Relaxed structures from a DFT study of interstitial H near the interface of amorphous HfO2 on amorphous InGa3Zn2O8

They can include metastable forms and reference structures, such as a clean host or a free molecule. Learned potentials proposed many of the starting structures, and made any amorphous part.

A periodic cell (Ga60HHf80In20O320Zn40, net moment 1 μB), relaxed in HSE06:
521
Lattice="11 11 0 -11 11 0 0 0 25.96" pbc="T T T"
O -4.793 8.429 0.007
O 6.257 8.372 0.02
Ga 0.852 4.83 0.135
O 0.595 1.35 0.41
O 0.624 12.369 0.436
Ga -9.223 9.389 0.57
Ga 1.797 9.376 0.56
O 4.511 5.73 0.722
O -6.68 10.986 0.669
O 4.293 10.96 0.668
Ga 0.901 15.456 0.76
O 4.508 16.732 0.762
O -0.716 5.853 0.906
O 0.403 8.175 0.876
O 3.416 8.425 0.887
O -7.607 8.461 0.912
In -1.354 13.318 0.949
O 0.341 19.227 0.915
Zn -6.26 12.893 0.965
Zn 4.781 12.864 1
O -0.698 16.805 0.995
In -1.261 2.448 1.102
O -3.248 9.89 1.297
O 7.754 9.934 1.272
O 1.81 5.515 1.618
O -3.807 5.869 1.676
Zn -3.744 11.745 1.681
Zn 7.325 11.821 1.696
O 1.834 16.699 1.726
O -3.772 16.786 1.703
Zn 7.076 7.939 1.77
Zn -3.935 7.958 1.757
In -1.179 9.753 1.803
In -1.197 20.775 1.826
O -9.914 10.419 1.976
O 1.117 10.404 1.974
Zn 5.731 15.589 2.031
Ga 4.515 9.708 2.052
Ga -6.516 9.761 2.084
Ga -9.602 12.316 2.142
Ga 1.429 12.36 2.146
O -4.785 13.633 2.07
Zn -5.32 15.6 2.056
Ga 0.474 6.754 2.23
O -7.847 13.043 2.184
O 6.187 13.619 2.176
O 3.213 12.94 2.269
O 0.662 14.247 2.312
Ga 0.515 17.89 2.28
O 0.584 3.043 2.403
In 3.449 6.748 2.424
O -1.985 7.745 2.383
O -1.63 11.856 2.429
O -2.019 18.745 2.396
O -2.122 3.737 2.543
O 9.343 11.851 2.466
Ga -2.064 16.699 2.55
In 3.469 17.729 2.484
Ga -2.135 5.625 2.555
O -2.152 14.652 2.642
Zn 2.599 3.86 2.691
O 5.239 8.029 2.829
O -5.775 8.088 2.847
O 5.814 10.983 2.96
O -5.192 11.064 2.982
O 1.698 7.803 3.123
O 1.73 18.937 3.168
O 4.216 4.916 3.363
H -1.536 14.433 3.369
O -0.433 5.788 3.536
O 3.385 10.03 3.501
O -7.608 10.186 3.511
Zn 3.252 14.37 3.527
O 4.416 15.963 3.51
Zn 7.535 13.88 3.622
O -0.348 16.838 3.568
Ga 1.516 9.594 3.695
Ga -9.454 9.713 3.746
Zn -6.963 12.03 3.715
Zn -3.712 13.702 3.656
Zn 4.128 11.791 3.768
Ga 0.15 4.075 3.899
O -0.674 9.647 3.945
Ga 0.53 15.266 3.928
O 1.174 11.889 4.044
O -0.742 20.649 3.975
O -9.826 11.774 4.097
O -2.856 6.057 4.324
O -2.764 17.028 4.321
In -1.946 7.953 4.498
Ga -4.247 10.64 4.478
Ga 6.771 10.629 4.475
In -0.897 11.787 4.464
In 10.085 11.792 4.497
In -1.976 18.979 4.534
O 1.885 4.316 4.553
Ga -5.576 7.912 4.711
Ga 5.403 7.86 4.698
O -3.911 8.877 4.72
O 7.064 8.865 4.718
O 2.133 15.419 4.762
O 3.48 6.928 4.866
O 8.024 11.949 4.949
O -2.976 12.016 4.887
O -0.615 14.104 4.886
O 3.493 18.069 4.856
O -0.766 2.967 5.037
O 3.676 13.048 5.13
O 6.622 14.541 5.138
O -4.444 14.58 5.126
Ga 3.453 5.077 5.155
O -7.324 12.967 5.297
Ga 3.766 16.308 5.311
Ga -3.81 5.19 5.577
O 1.619 9.334 5.561
O -9.385 9.397 5.615
Ga -3.777 16.194 5.553
O -5.221 6.386 5.704
O 5.898 6.432 5.707
O 5.814 11.28 5.922
O -5.108 11.267 5.97
In -9.102 12.24 6.047
In 1.898 12.254 6.01
Ga 2.76 8.047 6.12
Zn -5.981 13.93 6.228
Zn 5.065 13.887 6.199
Ga 2.779 19.146 6.16
O 4.57 8.694 6.342
O -1.244 7.903 6.436
O -6.387 8.732 6.384
O -0.188 11.351 6.511
O -1.265 18.931 6.47
O -0.207 0.353 6.573
Zn 0.021 9.334 6.681
Ga -3.542 12.153 6.745
Ga -0.537 14.454 6.71
Zn 0.003 20.355 6.708
Ga -0.561 3.406 6.804
O 4.038 4.564 6.841
Ga 7.44 12.119 6.757
O 4.164 15.53 6.925
Ga -6.225 10.426 7.136
Ga 4.756 10.373 7.103
O -0.43 16.184 7.25
O 1.045 2.658 7.323
O -3.101 5.226 7.299
O -0.487 5.155 7.288
O 1.043 13.659 7.285
O -3.032 16.198 7.264
Zn 5.667 7.231 7.409
Zn -5.311 7.259 7.428
O -7.946 11.026 7.414
O 3.05 11.053 7.356
O -1.899 13.371 7.48
O -1.932 2.349 7.575
Ga -1.883 6.636 7.616
O -4.676 13.347 7.578
O 6.307 13.312 7.59
Ga -1.859 17.625 7.619
O 2.039 7.439 7.69
O -2.675 10.802 7.745
O 2.1 18.44 7.705
O 8.3 10.774 7.771
O -3.569 7.7 8.18
O 7.41 7.653 8.223
Ga -1.08 11.701 8.157
Ga 9.892 11.678 8.201
Zn 0.921 5.901 8.255
Zn 0.958 16.913 8.255
O 0.427 9.822 8.635
O -5.184 10.448 8.625
O 5.798 10.413 8.585
In -3.321 3.622 8.692
In -3.299 14.633 8.671
O 0.44 20.808 8.671
Ga 4.199 4.693 8.779
Ga 7.456 9.42 8.845
Ga -3.529 9.452 8.834
Ga 4.232 15.673 8.849
O -6.418 6.675 8.913
O 4.544 6.677 8.888
Ga -8.778 10.356 8.924
Ga 2.214 10.37 8.875
Zn 1.777 2.676 9.029
Zn 1.771 13.68 9.004
O -0.793 6.915 9.203
Zn 5.48 12.518 9.197
Zn -5.514 12.571 9.198
O -7.227 13.893 9.15
O 3.77 13.873 9.168
O -0.776 17.902 9.207
Ga 2.848 7.41 9.429
O 3.467 9.2 9.544
O -4.985 15.654 9.547
Ga 2.881 18.411 9.457
O 2.365 5.479 9.585
O -7.514 9.199 9.599
O 6.024 15.636 9.646
O 2.398 16.48 9.597
Ga -0.263 8.707 9.992
O -9.041 11.798 9.986
O 1.951 11.798 9.953
O -1.086 12.029 9.994
O 9.9 12.005 10.032
Ga -0.261 19.699 10.012
O 8.956 9.329 10.112
O -2.04 9.355 10.103
O -3.799 13.082 10.079
O 7.176 13.065 10.098
In -4.679 6.659 10.231
In 6.331 6.652 10.184
O -2.131 4.171 10.45
O -2.121 15.175 10.435
O -4.561 8.841 10.466
O 6.427 8.845 10.47
O 1.354 7.852 10.591
O 1.363 18.841 10.603
Ga -1.436 5.878 10.667
Ga -6.105 9.914 10.687
Ga 4.858 9.88 10.681
Ga -1.431 16.88 10.673
O 1.111 3.17 10.762
O -6.153 11.734 10.789
O 4.823 11.696 10.781
O 1.135 14.168 10.752
Ga -2.674 11.956 10.995
Ga 8.307 11.952 11.018
Zn -10.519 11.462 11.136
Zn 0.479 11.454 11.111
O -2.836 6.883 11.151
In -7.678 13.012 11.209
In 3.313 13.006 11.198
O -2.842 17.871 11.156
Ga 1.837 4.827 11.396
Ga 1.855 15.825 11.402
Zn -3.731 14.492 11.568
Zn 7.235 14.494 11.569
O 3.526 4.036 11.686
O -0.026 5.348 11.696
Ga -3.034 8.831 11.657
Ga 7.959 8.819 11.665
O 3.545 15.033 11.69
O -0.013 16.339 11.689
O 0.089 9.608 11.833
O 0.096 20.608 11.843
O -5.909 6.684 11.906
O 5.111 6.672 11.868
In -0.718 3.158 12.04
In -0.696 14.153 12.027
O -3.298 10.705 12.184
O 7.699 10.694 12.203
O -6.437 9.409 12.402
O 4.506 9.355 12.383
Ga 4.733 5.06 12.52
Ga 1.141 8.045 12.485
O -2.609 13.108 12.488
O 8.363 13.113 12.505
Ga 4.733 16.06 12.548
Ga 1.147 19.043 12.49
O -0.002 1.303 12.826
O 2.107 6.332 12.816
O 0.018 12.294 12.807
O 2.115 17.324 12.821
O -8.176 11.963 12.925
O 2.84 11.965 12.928
O -4.786 15.094 12.971
O 6.227 15.116 13.004
Zn -5.285 8.081 13.204
Zn 5.704 8.059 13.187
O 1.278 3.736 13.345
O -3.381 8.266 13.345
O 1.285 14.726 13.341
O -0.395 7.426 13.418
O 7.607 8.252 13.35
O -0.394 18.42 13.409
Zn -0.603 10.423 13.454
Zn 10.39 10.418 13.46
Zn -7.545 10.232 13.626
Zn 3.454 10.225 13.625
O -1.291 4.207 13.817
O -1.287 15.206 13.795
Hf 0.25 5.533 13.874
Hf 0.255 16.53 13.866
O 2.126 19.621 14.046
Hf 1.58 1.96 14.1
O 2.112 8.622 14.051
Hf -3.578 11.796 14.077
Hf 7.422 11.806 14.089
Hf 1.584 12.952 14.1
O 4.294 5.245 14.362
O 4.289 16.234 14.389
Zn -2.063 7.504 14.521
Zn -2.073 18.48 14.518
Hf 3.18 6.93 14.701
O -2.071 10.678 14.713
O 8.926 10.682 14.722
O -5.26 13.01 14.707
O 5.74 13.021 14.727
Hf 3.185 17.926 14.708
O -6.07 7.929 14.973
O 4.923 7.939 14.962
Hf -5.287 15.001 15.04
O -10.477 10.761 15.058
O 0.517 10.761 15.06
Hf 5.72 15.007 15.068
O -4.863 10.605 15.273
O 6.125 10.613 15.273
O -2.511 13.126 15.321
O 8.49 13.131 15.335
O 1.658 5.692 15.365
O 1.659 16.688 15.362
O -7.703 10.583 15.529
O 3.293 10.584 15.524
O -7.946 13.455 15.495
O 3.049 13.451 15.503
O -3.691 5.044 15.625
O -0.925 5.944 15.622
O -3.695 16.044 15.579
O -0.93 16.946 15.605
O 0.44 2.156 15.771
Hf -1.875 4.092 15.813
O 0.433 13.151 15.767
Hf -1.882 15.091 15.785
O -3.035 7.902 16.143
Hf -1.056 11.832 16.101
Hf 9.951 11.836 16.101
Hf -6.388 11.974 16.111
Hf 4.602 11.975 16.115
O -3.046 18.897 16.141
Hf -9.425 9.445 16.151
Hf 1.572 9.445 16.153
Hf -4.836 8.843 16.433
Hf 6.161 8.849 16.427
O 2.715 7.679 16.595
O 2.718 18.673 16.599
O -0.003 8.098 16.721
O -0.001 19.093 16.712
O -5.594 14.919 17.026
O -0.053 15.099 17.032
O -0.05 4.093 17.052
Hf 0.669 6.184 17.081
O 5.399 14.929 17.06
Hf 0.67 17.184 17.075
Hf 1.836 2.967 17.155
Hf 1.825 13.97 17.155
O 5.48 7.164 17.541
O -0.92 10.37 17.505
O 10.09 10.365 17.489
O -5.51 7.156 17.562
O -5.052 12.184 17.615
O 5.93 12.182 17.625
O -2.558 4.249 17.733
Hf -1.874 8.473 17.746
O -2.565 15.256 17.694
Hf -1.873 19.476 17.735
Hf -4.164 5.577 17.834
Hf -4.164 16.596 17.796
O -1.47 1.812 17.878
O -6.072 9.684 17.916
O -3.528 9.658 17.916
O 4.936 9.683 17.927
O 7.476 9.671 17.91
O -8.872 10.082 17.894
O 2.139 10.093 17.892
O -7.502 12.846 17.879
O -1.481 12.82 17.877
O 3.479 12.854 17.893
O 2.166 4.811 18.006
O 2.158 15.807 18.014
Hf -7.313 8.046 18.439
Hf 3.68 8.056 18.432
O 1.058 1.759 18.566
O 1.03 12.776 18.574
O -2.766 6.816 18.682
O -2.768 17.823 18.662
Hf -5.725 13.815 18.802
Hf 5.256 13.803 18.82
Hf -0.943 3.62 18.907
O -0.251 5.732 18.919
Hf -0.95 14.63 18.882
O -0.255 16.74 18.901
O 1.648 7.488 18.982
O 1.657 18.487 18.986
Hf -4.607 10.911 19.212
Hf 6.388 10.906 19.22
Hf -0.94 11.414 19.249
Hf 10.055 11.388 19.245
Hf -8.335 11.473 19.308
Hf 2.65 11.484 19.324
O -4.943 15.745 19.41
O -0.876 8.395 19.547
O 6.104 15.695 19.464
O -0.88 19.416 19.54
O 3.822 6.426 19.658
O 3.83 17.408 19.672
O -4.096 13.08 19.809
O 6.893 13.052 19.808
Hf 1.764 5.593 19.915
Hf 1.763 16.604 19.924
O -6.38 11.914 19.981
O 4.601 11.912 19.991
O -7.744 9.396 20.078
O 3.25 9.396 20.085
O -2.65 10.787 20.105
O 8.352 10.77 20.12
O -10.248 10.763 20.189
O 0.758 10.758 20.169
O -2.167 15.502 20.224
O 0.73 3.864 20.329
O -2.132 4.496 20.298
O 0.702 14.89 20.339
O -1.124 2.045 20.437
O -6.833 14.418 20.418
Hf -1.558 17.476 20.43
Hf -1.554 6.481 20.452
Hf 0.951 8.744 20.5
O -1.154 13.068 20.465
O 4.178 14.422 20.457
Hf 0.955 19.741 20.505
O -4.881 9.723 20.91
O 6.123 9.729 20.94
O -8.635 12.555 21.129
O 2.331 12.591 21.143
Hf 4.719 5.3 21.159
Hf 4.698 16.308 21.216
O 0.397 6.766 21.272
O -2.965 7.659 21.323
Hf -3.387 14.252 21.283
Hf 7.538 14.274 21.265
O 0.388 17.771 21.263
O -2.97 18.656 21.302
Hf 0.561 2.229 21.511
Hf 0.534 13.286 21.544
O 2.648 5.575 21.736
O 2.636 16.572 21.749
Hf -2.93 9.607 21.781
Hf 8.084 9.598 21.8
Hf -6.66 9.028 21.866
Hf 4.353 9.031 21.862
O -0.747 9.43 21.918
O -4.404 4.908 22.011
O -5.743 7.17 22.019
O 5.267 7.158 22.009
Hf -6.795 12.982 21.98
Hf 4.177 13.002 22.016
O -4.402 15.874 21.969
O -0.75 20.379 21.962
O 2.273 8.42 22.131
O 2.263 19.412 22.115
O -1.939 16.651 22.428
O -1.896 5.722 22.525
O -6.769 10.943 22.524
O 4.204 10.95 22.528
O -4.787 13.128 22.498
O 6.184 13.153 22.514
O -2.335 2.78 22.882
O -6.781 14.945 22.878
O 4.187 14.958 22.942
Hf -3.778 17.637 22.918
Hf -3.803 6.682 22.962
O -2.333 13.815 22.952
O 0.485 3.406 23.114
Hf 1.626 6.751 23.059
Hf 1.601 17.739 23.092
O 0.399 0.89 23.233
O 0.462 14.439 23.165
O 0.408 11.922 23.255
O -3.897 8.731 23.439
O -2.353 10.733 23.449
O 7.172 8.66 23.479
O 8.634 10.735 23.461
Hf -0.359 10.13 23.706
Hf -0.363 21.099 23.739
Hf -1.322 4.294 23.795
Hf -1.336 15.401 23.896
O 0.371 8.207 23.982
O -6.797 8.904 24.018
O 4.258 8.911 24.016
O -7.831 12.697 24.007
O 3.154 12.71 24.031
O 0.478 19.248 24.093
O 0.18 16.81 24.317
O 3.096 6.328 24.396
Hf -3.92 13.183 24.374
Hf 7.077 13.216 24.403
O 3.076 17.317 24.422
O 0.287 5.773 24.467
O 5.795 5.931 24.463
O -5.241 5.969 24.487
Hf -7.064 10.85 24.558
Hf 3.929 10.852 24.558
Hf 1.265 2.11 24.667
Hf 4.115 4.45 24.749
O -4.924 11.297 24.675
O 6.076 11.307 24.694
Hf 1.268 13.182 24.675
O -2.499 17.516 24.714
O -2.603 6.778 24.765
Hf 4.083 15.469 24.832
O -2.98 3.984 24.962
O 1.93 10.327 24.982
O -9.065 10.391 25.017
Hf -3.512 9.909 25.108
Hf 7.489 9.902 25.111
O -2.928 14.85 25.138
Hf 4.626 7.424 25.332
O 2.31 3.788 25.448
Hf -0.815 7.349 25.362
Hf -6.42 7.448 25.368
O -1.408 9.423 25.445
O -5.59 13.993 25.372
O 5.414 14.007 25.424
Hf -0.762 18.263 25.38
O -1.464 20.322 25.401
O -0.346 3.481 25.503
O -0.323 14.512 25.583
O 2.318 14.757 25.611
Zn -3.769 5.521 25.769
Zn -3.784 16.441 25.789
O -2.831 12.207 25.864
O 8.198 12.363 25.901
